Crystal record: RbAg2H2F (I4/mmm)

RbAg2H2F was built from RbK2H2F (I4/mmm; itself a constructed crystal) by replacing K by Ag.

We optimised the atoms and lattice with plane-wave r2SCAN in our DFT code, keeping the symmetry. For comparison we relaxed it with the hybrid HSE06 (VASP) and PBEsol (our DFT code).

Computing times, on virtual CPUs of a shared AMD EPYC server
Method | k-points | One run
r2SCAN (our DFT code) | 7×7×7 | 31 s on 1 CPU
PBEsol (our DFT code) | 7×7×7 | 15 s on 1 CPU
rSCAN (GPAW) | 7×7×7 | not given
TM (VASP) | 7×7×7 | not given
DD-RSH-CAM (our DFT code) | 4×4×4 | 39 s on 1 CPU
HSE06 (VASP) | 4×4×4 | not given
One run is the wall time to compute the 6-atom cell from scratch, at fixed geometry with those k-points, plus any analysis of its bands, orbitals and charges, which differs between methods. One run of DD-RSH-CAM (our DFT code) leaves out the run for its permittivity. Semilocal runs correct the energies, forces and stresses of HSE06 (VASP) for a coarse k-mesh, and a single run's time leaves them out.

A machine-learned potential finds that this structure, once disturbed, distorts and gains at least 249 meV per atom. The HSE06 k-mesh is coarse, which can put its gap about 0.05 eV off.

data_RbAg2H2F
_symmetry_space_group_name_H-M 'I4/mmm'
_symmetry_Int_Tables_number 139
_cell_length_a 3.664
_cell_length_b 3.664
_cell_length_c 15.078
_cell_angle_alpha 90
_cell_angle_beta 90
_cell_angle_gamma 90
loop_
_atom_site_label
_atom_site_fract_x
_atom_site_fract_y
_atom_site_fract_z
H1 0 0 0.1783
F1 0 0 0.5
Ag1 0 0 0.294
Rb1 0 0 0

Rb has 4 F at 2.59 and 2 H at 2.69 Å.

At 0 K, r2SCAN finds it unstable, with imaginary vibration at the zone centre (down to 661i cm⁻¹).

Band gap (eV): r2SCAN gives 1.48, HSE06 gives 2.17, PBEsol gives 0.90
Formation energy (eV/atom): r2SCAN gives −0.484, HSE06 gives −0.462, PBEsol gives −0.413
Volume per atom (Å³): r2SCAN gives 16.87, HSE06 gives 17.48, PBEsol gives 16.30
Harmonic-mean electron mass (m_e): r2SCAN gives 0.544
Harmonic-mean hole mass (m_e): r2SCAN gives 0.26, HSE06 gives 0.28, PBEsol gives 0.15
Long-wavelength refractive index: r2SCAN gives 2.45

In r2SCAN the valence edge is mainly H s and Ag d; the conduction edge is mainly Ag s.